Relaxed structures from a DFT study of C on O's site next to Si on Ga's site in Ga2O3 (C2/m)

They can include metastable forms and reference structures, such as a clean host or a free molecule. Learned potentials proposed many of the starting structures, and made any amorphous part.

A periodic cell (CGa67O101Si, charge +1), relaxed in HSE06:
170
Lattice="-3.3664 -4.563 -11.2802 -1.3865 -12.168 5.6401 -10.8923 6.084 -5.6401" pbc="T T T"
Ga -13.588 1.512 -15.274
O -13.091 -4.572 -13.482
O -13.097 -1.526 -13.499
O -13.14 1.496 -13.502
Ga -10.209 -3.032 -12.942
Ga -10.235 0.006 -12.95
O -9.216 -4.552 -12.655
O -9.231 -1.499 -12.655
Ga -13.416 -6.086 -12.312
Ga -13.431 -3.047 -12.331
Ga -13.458 -0.019 -12.336
O -5.413 -4.562 -11.655
O -11.542 -6.094 -11.617
O -11.55 -3.043 -11.642
O -11.563 -0.008 -11.649
O -13.567 -7.638 -10.856
O -7.461 -6.087 -10.924
O -13.588 -4.577 -10.908
O -7.468 -3.042 -10.918
O -13.6 -1.519 -10.922
Ga -11.706 1.484 -10.254
Ga -11.693 -10.653 -10.22
Ga -11.702 -7.58 -10.171
Ga -5.574 -6.09 -10.244
Ga -11.707 -4.565 -10.206
Ga -5.583 -3.042 -10.235
Ga -11.713 -1.535 -10.234
O -9.791 1.489 -9.953
O -3.657 -6.096 -9.95
O -9.791 -4.567 -9.911
O -9.801 -1.535 -9.91
O -9.799 -7.608 -9.822
Ga -8.789 -9.133 -9.615
Ga -8.793 -6.077 -9.615
Ga -8.806 -3.05 -9.612
Ga -8.801 -0.029 -9.624
O -11.882 3.088 -9.159
O -12.055 -12.157 -9.086
O -5.902 -7.613 -9.089
O -5.909 -4.572 -9.086
O -12.055 -3.041 -9.068
O -5.914 -1.52 -9.08
O -12.052 -0.001 -9.078
O -12.021 -6.079 -9.023
O -11.924 -9.078 -8.803
O -8.404 -12.152 -7.839
O -8.33 -9.153 -7.846
O -8.337 -6.077 -7.842
O -8.344 -3.037 -7.838
O -8.355 0.003 -7.85
Ga -5.446 -13.688 -7.291
Ga -5.414 -10.662 -7.303
Ga -5.466 -7.619 -7.303
Ga -5.468 -4.574 -7.306
Ga -11.588 -3.049 -7.292
Ga -5.472 -1.523 -7.301
Ga -11.593 -0.005 -7.3
Ga -11.578 3.05 -7.326
Si -11.58 -9.159 -7.186
Ga -11.557 -6.13 -7.236
O -4.43 -12.186 -7.002
O -10.71 -10.561 -7.015
O -4.45 -9.127 -7.016
O -4.476 -6.095 -7.014
O -10.601 -4.557 -6.997
O -4.486 -3.048 -7.02
O -10.605 -1.521 -7.007
O -10.608 1.523 -7.036
O -10.586 4.569 -7.049
Ga -8.697 -13.687 -6.682
Ga -8.638 -10.646 -6.672
Ga -8.689 -7.612 -6.699
Ga -8.683 -4.556 -6.679
Ga -2.588 -3.067 -6.728
Ga -8.692 -1.52 -6.678
Ga -8.698 1.52 -6.702
C -10.685 -7.705 -6.455
O -12.9 -9.222 -6.157
O -6.8 -13.69 -6.009
O -6.751 -10.687 -6.01
O -6.814 -7.618 -6.009
O -13.004 -6.057 -5.988
O -6.784 -4.546 -5.991
O -6.805 -1.509 -5.997
O -6.813 1.542 -6.024
O -8.853 -12.173 -5.288
O -2.696 -4.538 -5.277
O -8.847 -3.029 -5.258
O -2.722 -1.565 -5.282
O -8.854 0.009 -5.28
O -8.854 3.052 -5.302
O -8.758 -9.264 -5.231
O -8.777 -5.998 -5.235
O -11.008 -7.643 -4.907
Ga -13.177 -7.56 -4.659
Ga -6.944 -12.172 -4.598
Ga -6.921 -9.139 -4.58
Ga -6.936 -6.07 -4.575
Ga -6.967 -3.043 -4.578
Ga -6.972 -0.001 -4.592
Ga -6.963 3.039 -4.609
O -5.055 -15.214 -4.277
O -5.031 -12.174 -4.27
O -5.023 -9.123 -4.276
O -5.03 -6.082 -4.271
O -11.183 -4.564 -4.274
O -5.054 -3.042 -4.266
O -11.18 -1.529 -4.256
O -5.056 0.007 -4.275
O -11.177 1.513 -4.282
Ga -4.067 -13.697 -3.972
Ga -4.049 -10.651 -3.983
Ga -10.142 -9.201 -4.042
Ga -4.041 -7.602 -3.977
Ga -10.141 -6.041 -4.03
Ga -4.056 -4.555 -3.987
Ga -10.189 -3.042 -3.96
Ga -4.085 -1.518 -3.986
Ga -10.192 -0.006 -3.976
Ga -10.196 3.034 -3.991
O -7.257 -10.664 -3.424
O -7.283 -7.606 -3.435
O -7.279 -4.554 -3.392
O -7.296 -1.516 -3.422
O -7.3 1.53 -3.442
O -9.803 -9.098 -2.265
O -3.623 -13.697 -2.197
O -3.614 -10.636 -2.204
O -3.598 -7.598 -2.2
O -9.795 -6.112 -2.241
O -3.585 -4.551 -2.214
O -9.72 -3.064 -2.178
O -3.589 -1.515 -2.221
O -3.604 1.528 -2.208
Ga -6.827 -10.649 -1.65
Ga -6.826 -7.6 -1.662
Ga -6.83 -4.553 -1.616
Ga -6.838 -1.512 -1.647
O -5.858 -12.178 -1.353
O -5.848 -9.122 -1.36
O -5.846 -6.078 -1.35
O -11.982 -4.56 -1.353
O -5.851 -3.03 -1.325
Ga -3.956 -12.154 -1.071
Ga -3.928 -3.035 -1.052
Ga -3.938 0.005 -1.053
Ga -3.938 -9.118 -1.041
Ga -10.07 -7.612 -1.048
Ga -3.927 -6.076 -1.048
Ga -10.078 -4.565 -1.018
O -2.049 -9.123 -0.358
O -8.193 -7.596 -0.382
O -2.042 -6.083 -0.364
O -2.035 -3.038 -0.396
O -8.174 -4.572 -0.277
O -4.113 -10.64 0.379
O -4.096 -7.6 0.372
O -10.214 -6.054 0.391
O -4.091 -4.561 0.361
Ga -2.218 -10.631 1.039
Ga -2.197 -4.572 1.042
Ga -2.203 -7.607 1.05
O -6.446 -9.115 1.368
O -6.437 -6.078 1.383
Ga -5.462 -10.636 1.661
Ga -5.446 -7.603 1.654
O -2.442 -12.192 2.197
O -2.541 -9.129 2.215
O -2.529 -6.091 2.208
Ga -2.075 -12.162 3.995

A periodic cell (CGa67O101Si, net moment 1 μB), relaxed in HSE06:
170
Lattice="-3.3664 -4.563 -11.2802 -1.3865 -12.168 5.6401 -10.8923 6.084 -5.6401" pbc="T T T"
Ga -13.584 1.512 -15.273
O -13.1 -4.564 -13.49
O -13.108 -1.528 -13.495
O -13.142 1.493 -13.501
Ga -10.24 -0.009 -12.954
Ga -10.208 -3.042 -12.94
O -9.216 -4.559 -12.65
O -9.234 -1.509 -12.648
Ga -13.427 -6.082 -12.324
Ga -13.449 -3.046 -12.332
Ga -13.464 -0.016 -12.335
O -11.548 -6.088 -11.64
O -5.416 -4.56 -11.645
O -11.555 -3.043 -11.646
O -11.563 -0.017 -11.649
O -13.581 -7.632 -10.88
O -7.465 -6.086 -10.921
O -13.608 -4.56 -10.927
O -7.47 -3.039 -10.911
O -13.611 -1.519 -10.922
Ga -11.7 1.494 -10.259
Ga -11.711 -10.666 -10.226
Ga -11.711 -7.588 -10.185
Ga -5.578 -6.086 -10.241
Ga -11.716 -4.561 -10.227
Ga -5.58 -3.04 -10.233
Ga -11.717 -1.531 -10.236
O -9.799 -7.613 -9.854
O -3.662 -6.096 -9.937
O -9.798 -4.568 -9.909
O -9.802 -1.528 -9.908
O -9.796 1.507 -9.943
Ga -8.788 -9.138 -9.605
Ga -8.798 -6.079 -9.605
Ga -8.813 -3.048 -9.609
Ga -8.809 -0.01 -9.62
O -12.06 -12.184 -9.087
O -5.901 -7.611 -9.093
O -12.083 -6.059 -9.079
O -5.898 -4.563 -9.081
O -12.059 -3.038 -9.075
O -5.907 -1.517 -9.076
O -12.053 -0.002 -9.083
O -11.993 3.052 -9.141
O -12.033 -9.178 -8.913
O -8.224 -9.192 -7.867
O -8.262 -6.048 -7.857
O -8.403 -12.156 -7.834
O -8.348 -3.039 -7.836
O -8.355 -0.002 -7.847
Ga -5.449 -13.688 -7.295
Ga -5.442 -10.655 -7.304
Si -11.583 -9.181 -7.305
Ga -5.48 -7.614 -7.306
Ga -11.57 -6.129 -7.285
Ga -5.465 -4.566 -7.3
Ga -11.59 -3.048 -7.299
Ga -5.45 -1.524 -7.3
Ga -11.592 -0.002 -7.307
Ga -11.59 3.045 -7.335
O -10.707 -10.579 -7.068
O -4.447 -12.176 -7.007
O -4.47 -9.124 -7.019
C -10.599 -7.734 -6.994
O -4.484 -6.095 -7.012
O -10.606 -4.558 -7.014
O -4.465 -3.048 -7.015
O -10.606 -1.52 -7.012
O -10.607 1.524 -7.036
O -10.602 4.566 -7.031
Ga -8.701 -13.685 -6.677
Ga -8.662 -10.634 -6.673
Ga -8.679 -7.617 -6.733
Ga -8.694 -4.568 -6.675
Ga -2.547 -3.057 -6.719
Ga -8.69 -1.523 -6.68
Ga -8.69 1.519 -6.697
O -12.848 -9.225 -6.195
O -6.802 -13.689 -6.007
O -6.769 -10.683 -5.996
O -6.822 -7.614 -6.005
O -12.963 -6.052 -5.979
O -6.786 -4.543 -5.985
O -6.793 -1.513 -6.003
O -6.794 1.52 -6.008
O -8.862 -12.167 -5.286
O -2.691 -4.547 -5.288
O -8.845 -3.029 -5.263
O -2.665 -1.562 -5.282
O -8.848 0.003 -5.281
O -8.852 3.039 -5.289
O -8.809 -9.226 -5.237
O -8.819 -6.022 -5.239
Ga -6.949 -12.169 -4.598
Ga -6.956 -9.138 -4.579
Ga -13.084 -7.542 -4.582
Ga -6.964 -6.071 -4.58
Ga -6.953 -3.044 -4.586
Ga -6.951 -0.007 -4.598
Ga -6.959 3.028 -4.606
O -5.05 -15.21 -4.276
O -5.033 -12.173 -4.27
O -5.043 -9.126 -4.273
O -11.169 -7.594 -4.299
O -5.042 -6.079 -4.275
O -11.188 -4.557 -4.251
O -5.032 -3.036 -4.272
O -11.177 -1.528 -4.265
O -5.029 -0.006 -4.273
O -11.179 1.514 -4.286
Ga -4.061 -13.693 -3.976
Ga -4.053 -10.647 -3.983
Ga -10.195 -9.136 -4.006
Ga -4.061 -7.603 -3.981
Ga -10.178 -6.068 -3.981
Ga -4.049 -4.559 -3.992
Ga -10.186 -3.045 -3.967
Ga -4.033 -1.524 -3.992
Ga -10.192 -0.005 -3.985
Ga -10.199 3.035 -3.992
O -7.266 -10.666 -3.42
O -7.29 -7.605 -3.432
O -7.278 -4.55 -3.402
O -7.287 -1.519 -3.431
O -7.288 1.514 -3.439
O -3.606 -13.693 -2.204
O -3.608 -10.639 -2.205
O -9.752 -9.128 -2.222
O -3.608 -7.601 -2.205
O -9.735 -6.078 -2.193
O -3.595 -4.56 -2.215
O -9.725 -3.051 -2.186
O -3.59 -1.519 -2.212
O -3.613 1.529 -2.199
Ga -6.836 -7.604 -1.659
Ga -6.836 -1.518 -1.655
Ga -6.82 -10.656 -1.649
Ga -6.839 -4.557 -1.623
O -5.837 -12.18 -1.353
O -5.85 -9.123 -1.363
O -5.854 -6.082 -1.355
O -11.985 -4.559 -1.355
O -5.851 -3.036 -1.341
Ga -3.923 -12.163 -1.053
Ga -10.073 -7.612 -1.058
Ga -3.931 -3.04 -1.051
Ga -3.939 -9.121 -1.042
Ga -3.935 -6.08 -1.049
Ga -10.073 -4.564 -1.023
Ga -3.938 0.001 -1.048
O -2.048 -9.115 -0.362
O -8.187 -7.607 -0.368
O -2.044 -6.084 -0.371
O -2.04 -3.043 -0.392
O -8.174 -4.563 -0.29
O -4.107 -10.634 0.369
O -4.1 -7.598 0.37
O -10.229 -6.077 0.382
O -4.095 -4.564 0.357
Ga -2.21 -10.63 1.045
Ga -2.2 -7.606 1.043
Ga -2.201 -4.57 1.037
O -6.436 -9.124 1.372
O -6.441 -6.08 1.382
Ga -5.446 -10.643 1.664
Ga -5.448 -7.603 1.659
O -2.553 -12.147 2.224
O -2.55 -9.119 2.212
O -2.52 -6.093 2.198
Ga -2.084 -12.159 3.994

A periodic cell (CGa67O101Si, charge -1), relaxed in HSE06:
170
Lattice="-3.3664 -4.563 -11.2802 -1.3865 -12.168 5.6401 -10.8923 6.084 -5.6401" pbc="T T T"
Ga -13.575 1.517 -15.254
O -13.089 -4.566 -13.466
O -13.108 -1.524 -13.478
O -13.134 1.505 -13.482
Ga -10.2 -3.022 -12.938
Ga -10.205 0.037 -12.931
O -9.231 -4.555 -12.638
O -9.224 -1.494 -12.642
Ga -13.449 -6.08 -12.3
Ga -13.433 -3.04 -12.32
Ga -13.446 0 -12.316
O -11.542 -6.073 -11.581
O -5.424 -4.571 -11.641
O -11.546 -3.039 -11.639
O -11.548 -0.015 -11.639
O -13.59 -7.576 -10.888
O -7.466 -6.094 -10.922
O -13.591 -4.578 -10.895
O -7.468 -3.04 -10.914
O -13.605 -1.536 -10.907
Ga -11.72 -10.638 -10.226
Ga -11.706 -7.6 -10.212
Ga -5.574 -6.095 -10.25
Ga -11.699 -4.556 -10.215
Ga -5.59 -3.055 -10.241
Ga -11.706 -1.512 -10.234
Ga -11.703 1.542 -10.238
O -9.795 -7.598 -9.915
O -3.664 -6.092 -9.906
O -9.789 -4.567 -9.912
O -9.789 -1.527 -9.908
O -9.775 1.511 -9.906
Ga -8.812 -9.122 -9.636
Ga -8.8 -6.085 -9.624
Ga -8.807 -3.046 -9.621
Ga -8.802 -0.009 -9.616
O -12.061 -12.149 -9.063
O -12.03 -9.105 -9.069
O -5.903 -7.623 -9.089
O -5.929 -4.581 -9.081
O -12.02 -3.047 -9.075
O -5.9 -1.525 -9.076
O -12.027 0.002 -9.073
O -12.005 3.069 -9.107
O -11.946 -6.076 -8.922
O -8.362 -12.153 -7.855
O -8.383 -9.1 -7.853
O -8.313 -6.083 -7.859
O -8.376 -3.068 -7.839
O -8.348 -0.016 -7.84
Ga -5.455 -10.663 -7.317
Ga -11.606 -9.068 -7.29
Ga -5.448 -7.626 -7.312
Si -11.594 -6.078 -7.273
Ga -5.465 -4.586 -7.31
Ga -11.599 -3.084 -7.294
Ga -5.412 -1.516 -7.295
Ga -11.572 -0.018 -7.296
Ga -11.579 3.046 -7.333
O -10.634 -7.461 -7.092
O -10.633 -4.697 -7.09
O -4.465 -12.182 -7.022
O -10.603 -10.599 -7.019
O -4.456 -9.147 -7.022
O -4.473 -6.104 -7.011
O -4.491 -3.073 -7.013
O -10.593 -1.558 -7.015
O -10.592 1.516 -7.011
O -10.592 4.561 -6.981
Ga -8.691 -13.681 -6.698
Ga -8.694 -10.634 -6.698
Ga -8.673 -7.583 -6.693
Ga -8.674 -4.584 -6.684
Ga -2.569 -3.044 -6.67
Ga -8.68 -1.532 -6.682
Ga -8.676 1.51 -6.677
C -12.888 -6.082 -6.067
O -6.803 -13.692 -6.031
O -6.808 -10.642 -6.027
O -12.938 -9.218 -6.035
O -6.798 -7.607 -6.02
O -6.8 -4.574 -6.003
O -6.786 -1.524 -6.007
O -6.782 1.508 -6.002
O -8.85 -12.166 -5.281
O -8.858 -9.115 -5.296
O -8.849 -6.085 -5.299
O -2.72 -4.606 -5.266
O -8.851 -3.05 -5.288
O -2.769 -1.649 -5.273
O -8.841 -0.002 -5.272
O -8.843 3.04 -5.263
Ga -13.08 -7.519 -4.685
Ga -6.97 -12.173 -4.605
Ga -6.975 -9.121 -4.605
Ga -6.963 -6.079 -4.597
Ga -6.963 -3.039 -4.594
Ga -6.945 0.004 -4.593
Ga -6.965 3.052 -4.584
O -5.073 -15.237 -4.313
O -5.063 -12.166 -4.318
O -5.071 -9.1 -4.328
O -5.06 -6.08 -4.273
O -11.159 -1.511 -4.26
O -5.046 0 -4.254
O -11.172 1.518 -4.264
O -11.127 -7.626 -4.22
O -11.123 -4.536 -4.219
O -5.078 -3.055 -4.244
Ga -4.106 -13.707 -4.023
Ga -4.104 -10.627 -4.022
Ga -10.174 -9.141 -3.956
Ga -4.071 -7.599 -3.981
Ga -10.193 -6.083 -3.976
Ga -4.065 -4.562 -3.985
Ga -4.058 -1.534 -3.989
Ga -10.178 0.005 -3.966
Ga -10.194 3.043 -3.976
Ga -10.167 -3.024 -3.948
O -7.29 -10.647 -3.441
O -7.322 -7.597 -3.449
O -7.327 -4.561 -3.439
O -7.315 -1.516 -3.425
O -7.303 1.526 -3.429
O -3.675 -13.764 -2.27
O -3.673 -10.568 -2.273
O -9.709 -9.142 -2.182
O -3.629 -7.588 -2.212
O -9.716 -6.084 -2.192
O -3.613 -4.561 -2.208
O -9.699 -3.02 -2.171
O -3.635 -1.528 -2.202
O -3.639 1.53 -2.203
Ga -6.806 -10.655 -1.658
Ga -6.869 -7.59 -1.67
Ga -6.858 -4.555 -1.666
Ga -6.85 -1.512 -1.647
O -5.802 -12.168 -1.381
O -5.884 -9.098 -1.383
O -5.872 -6.073 -1.38
O -11.974 -4.56 -1.352
O -5.871 -3.038 -1.363
Ga -3.812 -12.165 -1.141
Ga -3.942 -3.043 -1.052
Ga -3.937 -0.001 -1.065
Ga -3.96 -9.12 -1.035
Ga -10.074 -7.605 -1.045
Ga -3.945 -6.083 -1.048
Ga -10.068 -4.564 -1.045
O -2.044 -9.029 -0.403
O -8.196 -7.593 -0.354
O -2.035 -6.067 -0.373
O -8.189 -4.553 -0.353
O -2.036 -3.045 -0.384
O -4.158 -10.518 0.361
O -4.109 -7.563 0.359
O -10.239 -6.069 0.381
O -4.1 -4.557 0.356
Ga -2.186 -10.731 0.952
Ga -2.193 -7.627 1.026
Ga -2.193 -4.575 1.022
O -6.461 -9.107 1.393
O -6.439 -6.075 1.367
Ga -5.446 -10.631 1.647
Ga -5.449 -7.599 1.646
O -2.508 -9.153 2.162
O -2.537 -6.093 2.189
O -2.614 -12.166 2.269
Ga -2.089 -9.145 3.937
Ga -2.082 -12.169 3.989

A periodic cell (CGa67O101Si, charge +1), relaxed in DD-r2SCAN (26.5% exact exchange):
170
Lattice="-3.3153 -4.5262 -11.2031 -1.3831 -12.0698 5.6015 -10.7797 6.0349 -5.6015" pbc="T T T"
Ga -13.432 1.498 -15.169
O -12.938 -4.536 -13.39
O -12.943 -1.515 -13.406
O -12.987 1.483 -13.411
Ga -10.096 -3.011 -12.855
Ga -10.12 0 -12.861
O -9.106 -4.518 -12.571
O -9.12 -1.492 -12.57
Ga -13.308 -0.019 -12.251
Ga -13.269 -6.039 -12.228
Ga -13.283 -3.024 -12.245
O -5.341 -4.526 -11.572
O -11.419 -3.021 -11.559
O -11.431 -0.01 -11.566
O -11.411 -6.047 -11.535
O -7.376 -6.039 -10.853
O -13.456 -1.508 -10.851
O -13.425 -7.577 -10.787
O -13.445 -4.54 -10.838
O -7.383 -3.018 -10.848
Ga -5.508 -6.042 -10.174
Ga -5.516 -3.018 -10.166
Ga -11.588 -1.523 -10.164
Ga -11.581 1.471 -10.182
Ga -11.569 -10.566 -10.147
Ga -11.576 -7.52 -10.107
Ga -11.581 -4.528 -10.139
O -3.61 -6.049 -9.877
O -9.685 1.48 -9.884
O -9.694 -7.547 -9.75
O -9.685 -4.531 -9.84
O -9.695 -1.522 -9.84
Ga -8.698 -0.028 -9.558
Ga -8.685 -9.059 -9.548
Ga -8.689 -6.029 -9.548
Ga -8.703 -3.025 -9.547
O -11.763 3.063 -9.095
O -11.934 -12.06 -9.022
O -5.841 -7.552 -9.025
O -11.904 -6.03 -8.965
O -5.848 -4.536 -9.023
O -11.936 -3.017 -9.006
O -5.853 -1.508 -9.018
O -11.931 -0.002 -9.015
O -11.808 -9.013 -8.751
O -8.304 -12.055 -7.786
O -8.234 -9.078 -7.79
O -8.237 -6.028 -7.787
O -8.245 -3.013 -7.785
O -8.257 0.003 -7.796
Ga -5.358 -10.576 -7.252
Ga -5.405 -7.558 -7.253
Ga -5.41 -4.537 -7.256
Ga -5.415 -1.511 -7.253
Ga -11.464 3.025 -7.276
Ga -5.389 -13.578 -7.241
Ga -11.448 -6.073 -7.192
Ga -11.474 -3.023 -7.243
Ga -11.477 -0.005 -7.25
Si -11.465 -9.09 -7.143
O -4.377 -12.088 -6.957
O -10.593 -10.48 -6.971
O -4.396 -9.054 -6.97
O -4.42 -6.046 -6.968
O -10.488 -4.519 -6.954
O -4.431 -3.024 -6.975
O -10.491 -1.509 -6.962
O -10.495 1.511 -6.989
O -10.475 4.532 -7.001
Ga -2.551 -3.043 -6.68
Ga -8.604 1.508 -6.655
Ga -8.602 -13.578 -6.637
Ga -8.551 -10.561 -6.626
Ga -8.589 -7.549 -6.648
Ga -8.589 -4.519 -6.632
Ga -8.599 -1.508 -6.632
C -10.576 -7.641 -6.429
O -12.769 -9.152 -6.111
O -6.725 -13.58 -5.965
O -6.678 -10.6 -5.964
O -6.735 -7.556 -5.962
O -6.729 -1.497 -5.953
O -6.738 1.529 -5.979
O -12.87 -6.004 -5.947
O -6.708 -4.509 -5.946
O -8.766 -12.073 -5.256
O -8.765 3.027 -5.268
O -8.672 -9.184 -5.198
O -8.69 -5.953 -5.203
O -2.666 -4.504 -5.244
O -8.759 -3.006 -5.227
O -2.685 -1.553 -5.25
O -8.765 0.009 -5.247
O -10.906 -7.58 -4.862
Ga -6.875 -12.073 -4.567
Ga -13.035 -7.501 -4.63
Ga -6.901 -0.001 -4.562
Ga -6.893 3.014 -4.577
Ga -6.851 -9.066 -4.548
Ga -6.865 -6.022 -4.543
Ga -6.895 -3.019 -4.548
O -5.004 -15.092 -4.245
O -4.981 -12.076 -4.238
O -4.972 -9.05 -4.244
O -4.978 -6.035 -4.239
O -11.074 -4.529 -4.244
O -5.001 -3.017 -4.234
O -11.071 -1.517 -4.224
O -5.003 0.006 -4.244
O -11.068 1.5 -4.249
Ga -4 -10.566 -3.956
Ga -10.04 -9.122 -4.012
Ga -10.042 -5.998 -4.002
Ga -4.008 -4.52 -3.959
Ga -4.032 -1.506 -3.961
Ga -10.09 3.008 -3.962
Ga -4.02 -13.587 -3.946
Ga -3.992 -7.542 -3.949
Ga -10.083 -3.019 -3.934
Ga -10.085 -0.007 -3.949
O -7.193 -10.578 -3.399
O -7.218 -7.545 -3.409
O -7.212 -4.518 -3.369
O -7.231 -1.505 -3.399
O -7.234 1.516 -3.418
O -3.577 -13.588 -2.184
O -3.57 -10.551 -2.19
O -9.702 -9.024 -2.247
O -3.553 -7.537 -2.185
O -9.694 -6.062 -2.225
O -3.54 -4.515 -2.199
O -9.619 -3.04 -2.165
O -3.543 -1.505 -2.207
O -3.558 1.514 -2.194
Ga -6.765 -10.564 -1.639
Ga -6.765 -7.54 -1.65
Ga -6.77 -4.517 -1.606
Ga -6.777 -1.502 -1.637
O -5.79 -9.049 -1.352
O -5.8 -12.082 -1.346
O -5.787 -6.029 -1.343
O -11.866 -4.523 -1.346
O -5.792 -3.007 -1.319
Ga -3.916 -12.057 -1.063
Ga -3.898 -9.045 -1.033
Ga -9.974 -7.549 -1.037
Ga -3.888 -6.028 -1.04
Ga -9.981 -4.53 -1.013
Ga -3.889 -3.011 -1.044
Ga -3.898 0.003 -1.045
O -2.028 -9.049 -0.352
O -8.114 -7.535 -0.375
O -2.021 -6.034 -0.357
O -2.014 -3.015 -0.388
O -8.096 -4.535 -0.274
O -4.079 -10.555 0.373
O -4.062 -7.539 0.366
O -10.123 -6.007 0.386
O -4.057 -4.524 0.356
Ga -2.201 -10.545 1.031
Ga -2.187 -7.546 1.043
Ga -2.181 -4.535 1.035
O -6.391 -9.042 1.361
O -6.381 -6.029 1.378
Ga -5.411 -10.551 1.65
Ga -5.393 -7.542 1.644
O -2.43 -12.095 2.18
O -2.531 -9.055 2.2
O -2.52 -6.042 2.194
Ga -2.07 -12.063 3.967

A periodic cell (CGa67O101Si, net moment 1 μB), relaxed in DD-r2SCAN (26.5% exact exchange):
170
Lattice="-3.3153 -4.5262 -11.2031 -1.3831 -12.0698 5.6015 -10.7797 6.0349 -5.6015" pbc="T T T"
Ga -13.427 1.5 -15.167
O -12.947 -4.528 -13.397
O -12.955 -1.515 -13.402
O -12.988 1.482 -13.407
Ga -10.096 -3.018 -12.85
Ga -10.126 -0.011 -12.863
O -9.107 -4.523 -12.564
O -9.123 -1.499 -12.562
Ga -13.28 -6.033 -12.238
Ga -13.301 -3.022 -12.246
Ga -13.315 -0.015 -12.248
O -11.418 -6.039 -11.555
O -5.344 -4.523 -11.561
O -11.425 -3.019 -11.561
O -11.432 -0.016 -11.565
O -13.465 -4.522 -10.855
O -13.439 -7.57 -10.809
O -7.38 -6.037 -10.848
O -7.385 -3.015 -10.839
O -13.467 -1.507 -10.85
Ga -11.586 -10.58 -10.155
Ga -5.51 -6.037 -10.17
Ga -11.592 -4.523 -10.157
Ga -5.513 -3.015 -10.163
Ga -11.592 -1.517 -10.165
Ga -11.575 1.483 -10.187
Ga -11.587 -7.527 -10.115
O -3.614 -6.047 -9.864
O -9.69 1.497 -9.87
O -9.693 -7.551 -9.783
O -9.693 -4.531 -9.836
O -9.696 -1.515 -9.836
Ga -8.706 -0.009 -9.552
Ga -8.685 -9.062 -9.537
Ga -8.695 -6.03 -9.537
Ga -8.71 -3.023 -9.541
O -11.875 3.027 -9.075
O -11.939 -12.085 -9.022
O -5.839 -7.549 -9.029
O -11.967 -6.009 -9.017
O -5.835 -4.526 -9.019
O -11.94 -3.012 -9.012
O -5.846 -1.505 -9.013
O -11.933 -0.001 -9.019
O -11.915 -9.105 -8.853
O -8.304 -12.058 -7.78
O -8.127 -9.116 -7.81
O -8.161 -5.999 -7.802
O -8.248 -3.014 -7.782
O -8.256 -0.001 -7.792
Ga -5.386 -10.568 -7.253
Si -11.467 -9.105 -7.254
Ga -5.421 -7.552 -7.256
Ga -11.477 -0.001 -7.255
Ga -11.475 3.021 -7.283
Ga -5.392 -13.577 -7.245
Ga -11.459 -6.074 -7.236
Ga -5.408 -4.53 -7.25
Ga -11.475 -3.021 -7.249
Ga -5.394 -1.512 -7.249
O -4.393 -12.078 -6.96
O -10.591 -10.495 -7.019
O -4.415 -9.05 -6.973
C -10.489 -7.666 -6.951
O -4.429 -6.045 -6.965
O -10.493 -4.518 -6.968
O -4.411 -3.023 -6.969
O -10.493 -1.506 -6.965
O -10.493 1.512 -6.988
O -10.489 4.529 -6.983
Ga -8.581 -7.553 -6.682
Ga -2.513 -3.032 -6.67
Ga -8.607 -13.575 -6.631
Ga -8.574 -10.548 -6.625
Ga -8.6 -4.531 -6.628
Ga -8.597 -1.511 -6.632
Ga -8.596 1.507 -6.647
O -12.718 -9.148 -6.142
O -6.727 -13.578 -5.962
O -6.743 -7.552 -5.958
O -6.718 -1.501 -5.956
O -6.719 1.508 -5.961
O -6.695 -10.596 -5.949
O -12.83 -6.002 -5.935
O -6.71 -4.506 -5.939
O -8.775 -12.068 -5.252
O -2.661 -4.51 -5.254
O -8.763 3.015 -5.254
O -8.721 -9.149 -5.203
O -8.73 -5.975 -5.206
O -8.757 -3.005 -5.23
O -2.635 -1.549 -5.249
O -8.759 0.004 -5.246
Ga -6.88 -12.07 -4.566
Ga -12.955 -7.485 -4.553
Ga -6.882 -3.019 -4.554
Ga -6.881 -0.007 -4.565
Ga -6.889 3.004 -4.573
Ga -6.885 -9.064 -4.547
Ga -6.891 -6.023 -4.548
O -11.061 -7.534 -4.262
O -11.07 1.501 -4.252
O -4.999 -15.087 -4.244
O -4.983 -12.074 -4.237
O -4.991 -9.052 -4.24
O -4.99 -6.03 -4.241
O -11.079 -4.521 -4.218
O -4.981 -3.011 -4.239
O -11.068 -1.516 -4.232
O -4.978 -0.006 -4.24
Ga -4.004 -10.561 -3.954
Ga -10.088 -9.061 -3.973
Ga -4.012 -7.542 -3.952
Ga -10.073 -6.02 -3.951
Ga -4.001 -4.522 -3.963
Ga -3.984 -1.511 -3.964
Ga -10.086 -0.006 -3.956
Ga -10.092 3.011 -3.962
Ga -4.014 -13.582 -3.948
Ga -10.08 -3.021 -3.938
O -7.202 -10.579 -3.395
O -7.225 -7.544 -3.407
O -7.212 -4.513 -3.377
O -7.222 -1.507 -3.406
O -7.223 1.503 -3.413
O -3.562 -13.582 -2.189
O -3.565 -10.553 -2.189
O -9.648 -9.054 -2.203
O -3.563 -7.539 -2.188
O -9.633 -6.029 -2.177
O -3.551 -4.523 -2.198
O -9.623 -3.026 -2.17
O -3.547 -1.508 -2.196
O -3.568 1.516 -2.183
Ga -6.76 -10.57 -1.636
Ga -6.775 -7.543 -1.647
Ga -6.779 -4.52 -1.611
Ga -6.776 -1.507 -1.643
O -5.793 -9.05 -1.354
O -5.78 -12.082 -1.345
O -5.796 -6.033 -1.347
O -11.869 -4.522 -1.348
O -5.793 -3.012 -1.334
Ga -3.886 -12.065 -1.044
Ga -3.9 -9.047 -1.033
Ga -9.976 -7.55 -1.048
Ga -3.897 -6.031 -1.039
Ga -9.976 -4.527 -1.015
Ga -3.893 -3.016 -1.042
Ga -3.899 0.001 -1.039
O -2.027 -9.041 -0.355
O -8.108 -7.545 -0.36
O -2.023 -6.034 -0.364
O -2.019 -3.018 -0.383
O -8.096 -4.525 -0.285
O -4.073 -10.548 0.364
O -4.066 -7.536 0.364
O -10.138 -6.028 0.377
O -4.061 -4.526 0.353
Ga -2.195 -10.545 1.038
Ga -2.184 -7.545 1.036
Ga -2.185 -4.533 1.031
O -6.381 -9.049 1.366
O -6.385 -6.03 1.378
Ga -5.395 -7.541 1.65
Ga -5.394 -10.557 1.654
O -2.543 -12.051 2.209
O -2.539 -9.045 2.198
O -2.51 -6.044 2.184
Ga -2.078 -12.061 3.966
